Relaxed structures: Pnma Fe3C(110) on P-3m1 BaMg2As2(10-11)

2 cells of Fe3C(110) on 2 of BaMg2As2(10-11), with [001] along [1-210]; the film is strained by +3.9% and −1.6% in the plane and −1.3% along its normal. The learned potential PET-MAD placed the film on the substrate, for up to three pairs of terminations. DFT then relaxed up to 6 Å on each side of the interface, with the rest of the substrate held and the rest of the film rigid, and the same atoms of each slab alone.

The interface (28 As, 14 Ba, 24 C, 72 Fe and 28 Mg atoms), relaxed in r2SCAN+rVV10:
166
Lattice="4.468 0 0 0 17.2866 0 0 0 48" pbc="T T F"
Mg 4.466 3.123 6.584
Mg 2.232 11.767 6.584
As 2.233 4.406 6.976
As 4.467 13.049 6.976
Ba 4.466 6.921 7.107
Ba 2.232 15.564 7.107
As 4.466 0.687 7.446
As 2.232 9.33 7.446
Mg 2.233 1.92 8.298
Mg 4.467 10.563 8.298
Mg 2.233 4.846 9.645
Mg 4.468 13.49 9.645
As 4.466 6.15 10.409
As 2.232 14.793 10.409
Ba 2.232 8.617 10.676
Ba 4.466 17.26 10.676
As 2.233 2.455 10.909
As 4.467 11.098 10.909
Mg 0 3.744 11.662
Mg 2.234 12.387 11.662
Mg 0 6.596 13.119
Mg 2.234 15.239 13.119
As 2.234 7.887 13.915
As 0 16.53 13.915
Ba 2.234 1.714 14.121
Ba 0 10.357 14.121
As 0 4.185 14.326
As 2.234 12.828 14.326
Mg 2.234 5.476 15.122
Mg 0 14.12 15.122
Mg 2.234 8.328 16.579
Mg 0 16.971 16.579
As 2.234 0.976 17.375
As 0 9.619 17.375
Ba 0 3.446 17.581
Ba 2.234 12.09 17.581
As 2.234 5.917 17.786
As 0 14.561 17.786
Mg 0 7.209 18.582
Mg 2.234 15.852 18.582
Mg 2.234 1.417 20.04
Mg 0 10.06 20.04
As 0 2.708 20.835
As 2.234 11.351 20.835
Ba 2.234 5.179 21.041
Ba 0 13.822 21.041
As 0 7.649 21.246
As 2.234 16.293 21.246
Mg 0 0.298 22.042
Mg 2.234 8.941 22.042
Mg 0 3.149 23.5
Mg 2.234 11.792 23.5
As 2.243 4.404 24.306
As 4.463 13.099 24.391
Ba 0.001 6.861 24.547
Ba 2.247 15.537 24.538
As 2.194 9.325 24.619
As 0.059 0.68 24.703
Mg 4.424 10.568 25.331
Mg 2.315 1.961 25.441
Mg 2.359 4.818 26.99
Mg 4.286 13.39 27.184
As 0.073 5.998 27.918
Ba 2.127 8.426 27.905
As 4.123 10.844 27.869
As 2.564 2.394 28.046
Ba 0.371 17.194 28.084
As 2.169 14.46 28.454
Mg 0.323 3.559 28.909
Mg 1.765 11.82 28.889
Fe 3.82 10.539 30.329
Fe 3.256 1.782 30.37
C 2.085 0.343 30.573
Fe 0.335 5.816 30.565
C 2.389 9.087 30.581
Fe 0.73 14.339 30.747
Fe 2.799 15.682 30.683
Fe 2.464 4.385 30.805
Fe 3.066 13.031 30.773
Fe 2.696 7.004 30.892
Fe 0.655 8.354 31.073
C 0.423 12.286 31.113
Fe 0.482 16.88 31.15
C 4.466 3.807 31.163
Fe 1.088 2.012 31.424
Fe 1.584 10.724 31.418
C 4.085 7.25 32.348
Fe 2.724 0.256 32.41
Fe 2.949 8.929 32.393
C 3.893 15.922 32.441
Fe 3.463 2.65 32.6
Fe 3.581 5.278 32.742
Fe 3.798 11.325 32.705
Fe 3.622 13.989 32.814
Fe 1.234 4.054 32.866
Fe 1.389 6.635 32.933
Fe 1.45 12.734 32.855
Fe 1.347 15.34 33
C 1.755 2.07 33.36
C 1.969 10.771 33.367
Fe 0.533 0.453 33.474
Fe 0.751 9.067 33.457
Fe 3.63 7.258 34.308
C 2.423 5.632 34.359
C 2.39 14.227 34.356
Fe 3.586 15.907 34.376
Fe 2.812 1.034 34.75
Fe 2.93 9.657 34.74
Fe 2.865 3.656 34.767
Fe 2.882 12.263 34.795
Fe 0.593 2.468 34.928
Fe 0.695 11.083 34.932
Fe 0.628 5.084 35.031
Fe 0.615 13.684 35.01
C 0.145 0.477 35.406
Fe 1.396 7.443 35.428
C 0.211 9.091 35.383
Fe 1.396 16.086 35.428
Fe 2.848 5.623 36.338
Fe 2.848 14.266 36.338
C 4.077 3.956 36.382
C 4.077 12.599 36.382
Fe 3.628 7.988 36.729
Fe 3.628 16.631 36.729
Fe 3.63 1.952 36.828
Fe 3.63 10.596 36.828
Fe 1.396 0.802 36.936
Fe 1.396 9.446 36.936
Fe 1.394 3.41 37.035
Fe 1.394 12.054 37.035
Fe 0.614 5.775 37.426
C 1.843 7.442 37.383
Fe 0.614 14.418 37.426
C 1.843 16.086 37.383
Fe 3.63 3.955 38.337
Fe 3.63 12.599 38.337
C 2.401 2.288 38.381
C 2.401 10.931 38.381
Fe 2.851 6.32 38.728
Fe 2.851 14.963 38.728
Fe 2.848 0.285 38.827
Fe 2.848 8.928 38.827
Fe 0.614 7.778 38.935
Fe 0.614 16.421 38.935
Fe 0.617 1.743 39.034
Fe 0.617 10.386 39.034
Fe 1.396 4.107 39.425
C 0.167 5.775 39.382
Fe 1.396 12.751 39.425
C 0.167 14.418 39.382
Fe 2.848 2.288 40.336
Fe 2.848 10.931 40.336
C 4.077 0.621 40.379
C 4.077 9.264 40.379
Fe 3.628 4.652 40.727
Fe 3.628 13.296 40.727
Fe 3.63 7.261 40.826
Fe 3.63 15.904 40.826
Fe 1.396 6.111 40.934
Fe 1.396 14.754 40.934
Fe 1.394 0.075 41.033
Fe 1.394 8.719 41.033
Fe 0.614 2.44 41.424
C 1.843 4.107 41.38
Fe 0.614 11.083 41.424
C 1.843 12.751 41.38

The strained slab of Pnma Fe3C(110) alone (24 C and 72 Fe atoms), relaxed in r2SCAN+rVV10:
96
Lattice="4.468 0 0 0 17.2866 0 0 0 25.6" pbc="T T F"
C 2.224 0.421 7.423
Fe 3.657 1.756 7.359
C 2.224 9.064 7.423
Fe 3.657 10.399 7.359
Fe 2.728 4.159 7.708
Fe 2.721 6.943 7.673
Fe 2.728 12.802 7.708
Fe 2.721 15.586 7.673
Fe 0.466 5.607 7.847
Fe 0.466 14.251 7.847
Fe 0.61 8.217 7.947
Fe 0.61 16.861 7.947
C 0.253 3.59 8.009
C 0.253 12.233 8.009
Fe 1.414 2 8.337
Fe 1.414 10.643 8.337
Fe 2.836 0.15 9.291
C 4.019 7.155 9.263
Fe 2.836 8.793 9.291
C 4.019 15.798 9.263
Fe 3.64 2.579 9.605
Fe 3.64 11.222 9.605
Fe 3.496 5.232 9.72
Fe 3.496 13.876 9.72
Fe 1.274 3.97 9.839
Fe 1.274 12.614 9.839
Fe 1.346 6.592 9.901
Fe 1.346 15.236 9.901
Fe 0.635 0.377 10.334
C 1.845 2.044 10.283
Fe 0.635 9.02 10.334
C 1.845 10.687 10.283
Fe 3.608 7.198 11.249
Fe 3.608 15.841 11.249
C 2.369 5.553 11.305
C 2.369 14.196 11.305
Fe 2.852 0.949 11.643
Fe 2.852 9.592 11.643
Fe 2.851 3.564 11.716
Fe 2.851 12.207 11.716
Fe 0.621 2.363 11.854
Fe 0.592 4.995 11.946
Fe 0.621 11.006 11.854
Fe 0.592 13.639 11.946
C 0.167 0.375 12.286
Fe 1.377 7.379 12.345
C 0.167 9.019 12.286
Fe 1.377 16.022 12.345
C 4.058 3.892 13.299
Fe 2.829 5.56 13.255
C 4.058 12.536 13.299
Fe 2.829 14.203 13.255
Fe 3.609 7.924 13.646
Fe 3.609 16.567 13.646
Fe 3.611 1.889 13.745
Fe 3.611 10.532 13.745
Fe 1.377 0.739 13.853
Fe 1.377 9.382 13.853
Fe 1.375 3.347 13.953
Fe 1.375 11.99 13.953
Fe 0.595 5.712 14.344
C 1.824 7.379 14.3
Fe 0.595 14.355 14.344
C 1.824 16.022 14.3
C 2.382 2.225 15.298
Fe 3.611 3.892 15.254
C 2.382 10.868 15.298
Fe 3.611 12.535 15.254
Fe 2.831 6.256 15.645
Fe 2.831 14.9 15.645
Fe 2.829 0.221 15.744
Fe 2.829 8.865 15.744
Fe 0.595 7.715 15.852
Fe 0.595 16.358 15.852
Fe 0.597 1.679 15.951
Fe 0.597 10.323 15.951
Fe 1.377 4.044 16.343
C 0.148 5.711 16.299
Fe 1.377 12.687 16.343
C 0.148 14.355 16.299
C 4.058 0.557 17.297
Fe 2.829 2.224 17.253
C 4.058 9.2 17.297
Fe 2.829 10.868 17.253
Fe 3.609 4.589 17.644
Fe 3.609 13.232 17.644
Fe 3.611 7.197 17.743
Fe 3.611 15.841 17.743
Fe 1.377 6.047 17.851
Fe 1.377 14.69 17.851
Fe 1.375 0.012 17.95
Fe 1.375 8.655 17.95
Fe 0.595 2.376 18.341
C 1.824 4.044 18.298
Fe 0.595 11.02 18.341
C 1.824 12.687 18.298

The interface (28 As, 14 Ba, 24 C, 72 Fe and 28 Mg atoms), relaxed in r2SCAN+rVV10:
166
Lattice="4.468 0 0 0 17.2866 0 0 0 50.4" pbc="T T F"
Mg 4.466 3.123 7.6
Mg 2.232 11.767 7.6
As 2.233 4.406 7.993
As 4.467 13.049 7.993
Ba 4.466 6.921 8.123
Ba 2.232 15.564 8.123
As 4.466 0.687 8.462
As 2.232 9.33 8.462
Mg 2.233 1.92 9.315
Mg 4.467 10.563 9.315
Mg 2.233 4.846 10.661
Mg 4.468 13.49 10.661
As 4.466 6.15 11.425
As 2.232 14.793 11.425
Ba 2.232 8.617 11.692
Ba 4.466 17.26 11.692
As 2.233 2.455 11.926
As 4.467 11.098 11.926
Mg 0 3.744 12.679
Mg 2.234 12.387 12.679
Mg 0 6.596 14.136
Mg 2.234 15.239 14.136
As 2.234 7.887 14.932
As 0 16.53 14.932
Ba 2.234 1.714 15.137
Ba 0 10.357 15.137
As 0 4.185 15.343
As 2.234 12.828 15.343
Mg 2.234 5.476 16.139
Mg 0 14.12 16.139
Mg 2.234 8.328 17.596
Mg 0 16.971 17.596
As 2.234 0.976 18.392
As 0 9.619 18.392
Ba 0 3.446 18.597
Ba 2.234 12.09 18.597
As 2.234 5.917 18.803
As 0 14.561 18.803
Mg 0 7.209 19.599
Mg 2.234 15.852 19.599
Mg 2.234 1.417 21.056
Mg 0 10.06 21.056
As 0 2.708 21.852
As 2.234 11.351 21.852
Ba 2.234 5.179 22.057
Ba 0 13.822 22.057
As 0 7.649 22.263
As 2.234 16.293 22.263
Mg 0 0.298 23.059
Mg 2.234 8.941 23.059
Mg 0 3.149 24.516
Mg 2.234 11.792 24.516
As 0.007 13.073 25.252
As 2.239 4.487 25.361
Ba 2.237 15.58 25.485
Ba 0.016 6.956 25.572
As 4.458 0.745 25.721
As 2.263 9.36 25.732
Mg 0.034 10.645 26.448
Mg 2.219 1.999 26.507
Mg 0.062 13.517 27.873
Mg 2.185 4.826 28.013
As 2.272 14.78 28.588
As 0.152 11.138 29.044
As 2.156 2.449 29.156
Ba 2.454 8.79 29.22
Ba 4.364 17.26 29.173
As 0.09 6.213 29.283
Mg 2.375 12.255 29.778
Mg 4.393 3.591 29.95
Fe 2.225 5.737 30.788
Fe 2.23 14.64 30.935
Fe 0.716 7.587 31.683
C 3.902 9.029 31.826
Fe 0.114 11.089 31.75
C 4.117 0.471 31.994
Fe 0.015 13.995 32.024
Fe 1.036 16.437 32.049
Fe 4.34 5.207 32.091
Fe 2.238 3.733 32.159
Fe 2.408 1.204 32.317
Fe 0.03 2.515 32.416
Fe 2.341 9.919 32.416
Fe 2.377 12.424 32.372
C 1.798 5.727 32.678
Fe 2.957 7.492 32.765
C 1.882 14.345 32.803
Fe 3.221 16.108 32.801
C 1.258 11.023 33.633
Fe 0.116 9.329 33.656
C 1.412 2.235 33.772
Fe 0.077 0.653 33.906
Fe 0.802 6.915 34.022
Fe 0.816 12.914 34.111
Fe 0.88 4.285 34.157
Fe 0.937 15.487 34.196
Fe 3.067 5.457 34.283
Fe 3.125 14.104 34.332
Fe 3.133 2.881 34.376
Fe 3.1 11.446 34.422
Fe 2.311 0.435 34.776
C 3.528 7.404 34.751
Fe 2.377 9.06 34.829
C 3.6 16.055 34.809
Fe 0.911 2.322 35.722
C 4.152 3.96 35.743
Fe 0.855 10.909 35.652
C 4.143 12.58 35.747
Fe 0.116 8.531 36.078
Fe 0.133 5.916 36.179
Fe 0.113 14.532 36.233
Fe 0.116 17.16 36.167
Fe 2.345 7.079 36.319
Fe 2.37 15.749 36.345
Fe 2.356 4.472 36.415
Fe 2.318 13.091 36.405
C 1.899 0.421 36.77
Fe 3.127 2.088 36.814
C 1.899 9.064 36.77
Fe 3.127 10.731 36.814
Fe 0.112 3.908 37.724
Fe 0.112 12.551 37.724
C 1.341 5.575 37.768
C 1.341 14.218 37.768
Fe 0.891 1.543 38.115
Fe 0.891 10.186 38.115
Fe 0.893 7.578 38.214
Fe 0.893 16.221 38.214
Fe 3.127 0.085 38.322
Fe 3.127 8.728 38.322
Fe 3.125 6.12 38.421
Fe 3.125 14.763 38.421
C 3.575 2.088 38.769
Fe 2.346 3.756 38.813
C 3.575 10.732 38.769
Fe 2.346 12.399 38.813
Fe 0.893 5.575 39.723
Fe 0.893 14.218 39.723
C 4.133 7.242 39.767
C 4.133 15.886 39.767
Fe 0.114 3.211 40.114
Fe 0.114 11.854 40.114
Fe 0.112 0.602 40.213
Fe 0.112 9.246 40.213
Fe 2.346 1.753 40.321
Fe 2.346 10.396 40.321
Fe 2.348 7.788 40.42
Fe 2.348 16.431 40.42
C 1.899 3.756 40.768
Fe 3.127 5.423 40.812
C 1.899 12.399 40.768
Fe 3.127 14.066 40.812
Fe 0.112 7.243 41.722
Fe 0.112 15.886 41.722
C 1.341 0.267 41.766
C 1.341 8.91 41.766
Fe 0.891 4.878 42.113
Fe 0.891 13.521 42.113
Fe 0.893 2.27 42.212
Fe 0.893 10.913 42.212
Fe 3.127 3.42 42.32
Fe 3.127 12.063 42.32
Fe 3.125 0.812 42.419
Fe 3.125 9.455 42.419
C 3.575 5.423 42.767
C 3.575 14.067 42.767

The strained slab of Pnma Fe3C(110) alone (24 C and 72 Fe atoms), relaxed in r2SCAN+rVV10:
96
Lattice="4.468 0 0 0 17.2866 0 0 0 25.6" pbc="T T F"
Fe 2.391 5.775 6.997
Fe 2.391 14.418 6.997
Fe 0.95 7.805 7.809
Fe 0.95 16.448 7.809
C 4.026 0.449 7.9
C 4.026 9.092 7.9
Fe 0.168 2.458 8.118
Fe 0.138 5.292 8.052
Fe 0.168 11.101 8.118
Fe 0.138 13.936 8.052
Fe 2.475 3.742 8.343
Fe 2.475 12.385 8.343
Fe 2.428 1.219 8.434
Fe 2.428 9.862 8.434
Fe 3.165 7.421 8.723
Fe 3.165 16.064 8.723
C 1.907 5.641 8.861
C 1.907 14.284 8.861
Fe 0.151 0.672 9.789
C 1.405 2.296 9.756
Fe 0.151 9.315 9.789
C 1.405 10.939 9.756
Fe 0.927 4.242 10.141
Fe 0.946 6.913 10.074
Fe 0.927 12.886 10.141
Fe 0.946 15.556 10.074
Fe 3.198 5.457 10.333
Fe 3.198 14.1 10.333
Fe 3.201 2.811 10.442
Fe 3.201 11.454 10.442
C 3.627 7.418 10.749
C 3.627 16.061 10.749
Fe 2.414 0.417 10.809
Fe 2.414 9.06 10.809
Fe 0.956 2.265 11.713
Fe 0.956 10.908 11.713
C 4.241 3.939 11.751
C 4.241 12.582 11.751
Fe 0.191 8.505 12.121
Fe 0.191 17.148 12.121
Fe 0.225 5.893 12.2
Fe 0.225 14.536 12.2
Fe 2.443 7.081 12.329
Fe 2.443 15.725 12.329
Fe 2.429 4.455 12.422
Fe 2.429 13.099 12.422
C 1.972 0.408 12.778
Fe 3.201 2.076 12.822
C 1.972 9.052 12.778
Fe 3.201 10.719 12.822
Fe 0.185 3.895 13.732
Fe 0.185 12.538 13.732
C 1.414 5.562 13.776
C 1.414 14.206 13.776
Fe 0.965 1.531 14.123
Fe 0.965 10.174 14.123
Fe 0.967 7.566 14.223
Fe 0.967 16.209 14.223
Fe 3.201 0.073 14.331
Fe 3.201 8.716 14.331
Fe 3.199 6.108 14.43
Fe 3.199 14.751 14.43
C 3.648 2.076 14.777
Fe 2.419 3.743 14.821
C 3.648 10.719 14.777
Fe 2.419 12.387 14.821
Fe 0.967 5.563 15.731
Fe 0.967 14.206 15.731
C 4.206 7.23 15.775
C 4.206 15.873 15.775
Fe 0.188 3.198 16.122
Fe 0.188 11.841 16.122
Fe 0.185 0.59 16.221
Fe 0.185 9.233 16.221
Fe 2.419 1.74 16.329
Fe 2.419 10.383 16.329
Fe 2.422 7.775 16.428
Fe 2.422 16.419 16.428
C 1.972 3.743 16.776
Fe 3.201 5.411 16.82
C 1.972 12.387 16.776
Fe 3.201 14.054 16.82
Fe 0.185 7.23 17.73
Fe 0.185 15.874 17.73
C 1.414 0.254 17.774
C 1.414 8.898 17.774
Fe 0.965 4.866 18.121
Fe 0.965 13.509 18.121
Fe 0.967 2.258 18.22
Fe 0.967 10.901 18.22
Fe 3.201 3.408 18.328
Fe 3.201 12.051 18.328
Fe 3.199 0.799 18.427
Fe 3.199 9.443 18.427
C 3.648 5.411 18.775
C 3.648 14.054 18.775

The interface (28 As, 14 Ba, 24 C, 72 Fe and 28 Mg atoms), relaxed in r2SCAN+rVV10:
166
Lattice="4.468 0 0 0 17.2866 0 0 0 50.4" pbc="T T F"
Mg 4.466 3.123 7.488
Mg 2.232 11.767 7.488
As 2.233 4.406 7.881
As 4.467 13.049 7.881
Ba 4.466 6.921 8.012
Ba 2.232 15.564 8.012
As 4.466 0.687 8.35
As 2.232 9.33 8.35
Mg 2.233 1.92 9.203
Mg 4.467 10.563 9.203
Mg 2.233 4.846 10.549
Mg 4.468 13.49 10.549
As 4.466 6.15 11.313
As 2.232 14.793 11.313
Ba 2.232 8.617 11.58
Ba 4.466 17.26 11.58
As 2.233 2.455 11.814
As 4.467 11.098 11.814
Mg 0 3.744 12.567
Mg 2.234 12.387 12.567
Mg 0 6.596 14.024
Mg 2.234 15.239 14.024
As 2.234 7.887 14.82
As 0 16.53 14.82
Ba 2.234 1.714 15.025
Ba 0 10.357 15.025
As 0 4.185 15.231
As 2.234 12.828 15.231
Mg 2.234 5.476 16.027
Mg 0 14.12 16.027
Mg 2.234 8.328 17.484
Mg 0 16.971 17.484
As 2.234 0.976 18.28
As 0 9.619 18.28
Ba 0 3.446 18.485
Ba 2.234 12.09 18.485
As 2.234 5.917 18.691
As 0 14.561 18.691
Mg 0 7.209 19.487
Mg 2.234 15.852 19.487
Mg 2.234 1.417 20.944
Mg 0 10.06 20.944
As 0 2.708 21.74
As 2.234 11.351 21.74
Ba 2.234 5.179 21.945
Ba 0 13.822 21.945
As 0 7.649 22.151
As 2.234 16.293 22.151
Mg 0 0.298 22.947
Mg 2.234 8.941 22.947
Mg 0 3.149 24.404
Mg 2.234 11.792 24.404
As 2.237 4.467 25.166
As 4.458 13.092 25.293
Ba 2.205 15.538 25.442
As 4.419 0.71 25.545
Ba 0.017 6.887 25.459
As 2.285 9.365 25.601
Mg 2.171 2.022 26.289
Mg 0.068 10.635 26.379
Mg 2.15 4.792 27.863
Mg 0.058 13.463 28.049
As 0.011 5.987 28.849
Ba 4.189 17.257 28.759
As 1.939 2.37 28.866
Ba 2.434 8.532 28.872
As 0.342 11.007 29.03
As 2.166 14.661 29.063
Mg 4.121 3.381 29.614
Mg 2.664 11.98 29.894
Fe 3.672 5.608 31.25
C 0.876 8.632 31.227
C 0.838 0.363 31.292
Fe 1.655 4.018 31.346
Fe 3.406 14.542 31.34
Fe 1.254 15.75 31.279
Fe 0.963 13.229 31.39
Fe 1.301 6.774 31.472
Fe 0.331 10.475 31.651
C 3.688 3.666 31.823
Fe 3.573 8.252 31.817
C 3.071 12.691 31.932
Fe 3.601 17.051 31.922
Fe 0.295 1.998 32.068
C 2.624 7.019 32.938
C 2.584 15.694 32.903
Fe 1.464 8.799 33.022
Fe 2.259 11.231 32.985
Fe 1.533 0.172 33.078
Fe 2.562 2.511 33.191
Fe 2.417 5.154 33.374
Fe 4.403 12.501 33.428
Fe 2.26 13.845 33.417
Fe 0.23 4.05 33.501
Fe 0.124 15.22 33.525
Fe 0.096 6.605 33.577
C 0.56 10.623 33.848
C 0.717 2.078 33.972
Fe 3.782 9.079 34.043
Fe 3.89 0.482 34.146
C 1.192 5.508 34.931
Fe 2.364 7.18 34.914
Fe 2.43 15.861 34.887
C 1.189 14.299 35.035
Fe 1.621 9.641 35.316
Fe 1.679 12.236 35.298
Fe 1.679 1 35.362
Fe 1.692 3.574 35.389
Fe 3.912 2.469 35.533
Fe 3.87 11.059 35.479
Fe 3.893 5.029 35.63
Fe 3.896 13.645 35.598
C 3.434 0.468 36.043
Fe 0.165 7.417 36.003
C 3.41 9.099 36.004
Fe 0.21 16.049 35.983
Fe 1.654 5.582 36.928
Fe 1.654 14.225 36.928
C 2.883 3.914 36.972
C 2.883 12.558 36.972
Fe 2.433 7.946 37.319
Fe 2.433 16.589 37.319
Fe 2.436 1.911 37.418
Fe 2.436 10.554 37.418
Fe 0.201 0.761 37.526
Fe 0.201 9.404 37.526
Fe 0.199 3.369 37.626
Fe 0.199 12.012 37.626
Fe 3.888 5.733 38.017
C 0.649 7.401 37.973
Fe 3.888 14.377 38.017
C 0.649 16.044 37.973
Fe 2.436 3.914 38.927
Fe 2.436 12.557 38.927
C 1.206 2.247 38.971
C 1.206 10.89 38.971
Fe 1.656 6.278 39.318
Fe 1.656 14.922 39.318
Fe 1.654 0.243 39.417
Fe 1.654 8.887 39.417
Fe 3.888 7.736 39.525
Fe 3.888 16.38 39.525
Fe 3.89 1.701 39.624
Fe 3.89 10.345 39.624
Fe 0.201 4.066 40.016
C 3.441 5.733 39.972
Fe 0.201 12.709 40.016
C 3.441 14.377 39.972
Fe 1.654 2.246 40.926
Fe 1.654 10.89 40.926
C 2.883 0.579 40.97
C 2.883 9.222 40.97
Fe 2.433 4.611 41.317
Fe 2.433 13.254 41.317
Fe 2.436 7.219 41.416
Fe 2.436 15.862 41.416
Fe 0.201 6.069 41.524
Fe 0.201 14.712 41.524
Fe 0.199 0.034 41.623
Fe 0.199 8.677 41.623
Fe 3.888 2.398 42.014
C 0.649 4.066 41.971
Fe 3.888 11.042 42.014
C 0.649 12.709 41.971
Fe 2.436 0.579 42.925
Fe 2.436 9.222 42.925

The strained slab of Pnma Fe3C(110) alone (24 C and 72 Fe atoms), relaxed in r2SCAN+rVV10:
96
Lattice="4.468 0 0 0 17.2866 0 0 0 25.6" pbc="T T F"
C 0.138 0.39 7.052
C 0.138 9.034 7.052
Fe 0.705 4.391 7.349
Fe 0.744 7.153 7.315
Fe 0.705 13.034 7.349
Fe 0.744 15.796 7.315
Fe 2.982 5.898 7.379
Fe 2.94 8.399 7.394
Fe 2.982 14.541 7.379
Fe 2.94 17.043 7.394
C 2.773 3.981 7.74
C 2.773 12.624 7.74
Fe 3.883 2.189 7.776
Fe 3.883 10.832 7.776
Fe 0.792 0.422 8.797
C 2.059 7.394 8.84
Fe 0.792 9.065 8.797
C 2.059 16.037 8.84
Fe 1.746 2.734 9.027
Fe 1.746 11.377 9.027
Fe 1.625 5.406 9.266
Fe 1.625 14.049 9.266
Fe 3.871 4.167 9.402
Fe 3.881 6.788 9.439
Fe 3.871 12.811 9.402
Fe 3.881 15.432 9.439
Fe 3.073 0.543 9.801
C 4.376 2.197 9.764
Fe 3.073 9.187 9.801
C 4.376 10.84 9.764
C 0.438 5.71 10.829
Fe 1.647 7.384 10.789
C 0.438 14.353 10.829
Fe 1.647 16.027 10.789
Fe 0.883 1.136 11.173
Fe 0.942 3.723 11.221
Fe 0.883 9.779 11.173
Fe 0.942 12.366 11.221
Fe 3.156 2.523 11.353
Fe 3.156 11.167 11.353
Fe 3.121 5.165 11.477
Fe 3.121 13.808 11.477
C 2.677 0.549 11.8
C 2.677 9.192 11.8
Fe 3.88 7.538 11.866
Fe 3.88 16.181 11.866
C 2.105 4.06 12.822
Fe 0.876 5.727 12.778
C 2.105 12.703 12.822
Fe 0.876 14.37 12.778
Fe 1.656 8.092 13.169
Fe 1.656 16.735 13.169
Fe 1.658 2.057 13.268
Fe 1.658 10.7 13.268
Fe 3.892 0.906 13.376
Fe 3.892 9.55 13.376
Fe 3.89 3.515 13.476
Fe 3.89 12.158 13.476
C 4.339 7.546 13.823
C 4.339 16.19 13.823
Fe 3.11 5.879 13.867
Fe 3.11 14.522 13.867
C 0.429 2.392 14.821
Fe 1.658 4.06 14.777
C 0.429 11.035 14.821
Fe 1.658 12.703 14.777
Fe 0.878 6.424 15.168
Fe 0.878 15.067 15.168
Fe 0.876 0.389 15.267
Fe 0.876 9.032 15.267
Fe 3.11 7.882 15.375
Fe 3.11 16.525 15.375
Fe 3.112 1.847 15.474
Fe 3.112 10.49 15.474
C 2.663 5.879 15.822
C 2.663 14.522 15.822
Fe 3.892 4.212 15.866
Fe 3.892 12.855 15.866
C 2.105 0.725 16.82
Fe 0.876 2.392 16.776
C 2.105 9.368 16.82
Fe 0.876 11.035 16.776
Fe 1.656 4.756 17.167
Fe 1.656 13.4 17.167
Fe 1.658 7.365 17.266
Fe 1.658 16.008 17.266
Fe 3.892 6.215 17.374
Fe 3.892 14.858 17.374
Fe 3.89 0.179 17.473
Fe 3.89 8.823 17.473
C 4.339 4.211 17.821
C 4.339 12.855 17.821
Fe 3.11 2.544 17.864
Fe 3.11 11.187 17.864
Fe 1.658 0.724 18.775
Fe 1.658 9.368 18.775
